Relaxed surfaces of ZnBe2Se3 (Imm2)

Miller indices refer to the conventional cell with roughly a = 11.3 Å, b = 3.8 Å, c = 5.3 Å. A slab's termination, or an adsorbate's site, needn't be the most stable one. Unless it was free, the lattice is the bulk crystal's, which may come from another functional.

A (010) slab (12 Be, 18 Se and 6 Zn atoms), relaxed in r2SCAN:
36
Lattice="5.3518 0 0 0 11.2844 0 0 0 23.3285" pbc="T T F"
Se 1.103 5.642 6.749
Se 1.396 2.051 6.898
Se 1.396 9.233 6.898
Zn 0.29 0 7.358
Be 0.247 3.789 7.447
Be 0.247 7.496 7.447
Zn 2.548 5.642 8.713
Se 3.728 0 8.789
Be 2.569 1.921 8.787
Be 2.569 9.364 8.787
Se 3.985 3.666 8.897
Se 3.985 7.618 8.897
Zn 5.25 0 10.722
Se 1.325 1.996 10.703
Se 1.082 5.642 10.705
Se 1.325 9.289 10.703
Be 5.257 3.743 10.77
Be 5.257 7.541 10.77
Se 3.758 0 12.624
Be 2.581 1.899 12.558
Se 4.001 3.646 12.625
Zn 2.574 5.642 12.607
Se 4.001 7.638 12.625
Be 2.581 9.385 12.558
Se 1.309 1.976 14.431
Se 1.309 9.309 14.431
Be 5.245 3.722 14.541
Se 1.052 5.642 14.54
Be 5.245 7.563 14.541
Zn 5.223 0 14.616
Be 2.923 1.853 15.882
Be 2.923 9.431 15.882
Zn 2.966 5.642 15.971
Se 4.071 3.591 16.431
Se 4.071 7.694 16.431
Se 3.779 0 16.58

A (100) slab (6 Be, 9 Se and 3 Zn atoms), relaxed in r2SCAN with the first 6 atoms held:
18
Lattice="3.7554 0 0 0 5.3518 0 0 0 28.9549" pbc="T T F"
Be 1.878 2.647 12.612
Se 0 1.387 12.699
Se 1.878 4.063 14.344
Be 0 5.322 14.431
Se 0 1.125 16.343
Zn 1.878 2.656 16.343
Se 1.878 3.99 6.959
Be 0 4.983 7.445
Se 0 1.383 8.707
Be 1.878 2.644 8.731
Se 1.878 3.784 10.689
Zn 0 5.319 10.722
Be 0 5.322 18.241
Se 1.878 4.05 18.356
Se 0 1.393 19.981
Be 1.878 2.659 20.164
Zn 0 4.936 21.536
Se 1.878 3.666 22.144

A (312) slab (12 Be, 18 Se and 6 Zn atoms), relaxed in r2SCAN with the first 12 atoms held:
36
Lattice="6.5208 0 0 0.0334 9.2224 0 0 0 23.612" pbc="T T F"
Se 5.535 5.491 10.741
Be 3.24 0.005 10.855
Se 3.141 2.266 10.867
Zn 5.448 3.074 10.877
Be 1.142 6.153 10.886
Se 1.193 8.413 10.985
Se 4.454 8.553 12.627
Be 2.159 3.068 12.741
Se 2.06 5.328 12.753
Zn 4.366 6.136 12.763
Be 0.061 9.216 12.772
Se 0.078 2.253 12.871
Se 1.232 8.575 6.788
Se 5.24 5.404 7.009
Se 3.265 2.356 7.128
Be 3.007 0.241 7.549
Zn 0.858 6.336 7.472
Be 5.138 3.326 7.581
Se 0.098 2.397 8.849
Be 4.362 6.155 8.918
Zn 0.109 9.187 8.871
Be 2.227 3.091 8.961
Se 4.291 8.426 8.985
Se 2.284 5.341 9.124
Se 3.342 2.392 14.523
Se 1.014 8.378 14.609
Be 5.478 3.012 14.718
Be 1.1 6.126 14.692
Zn 3.323 9.196 14.71
Se 5.527 5.287 14.763
Be 6.2 0.11 16.058
Zn 1.84 3.315 16.127
Be 4.134 6.328 16.073
Se 6.324 2.198 16.618
Se 2.163 5.614 16.587
Se 4.432 8.365 16.712
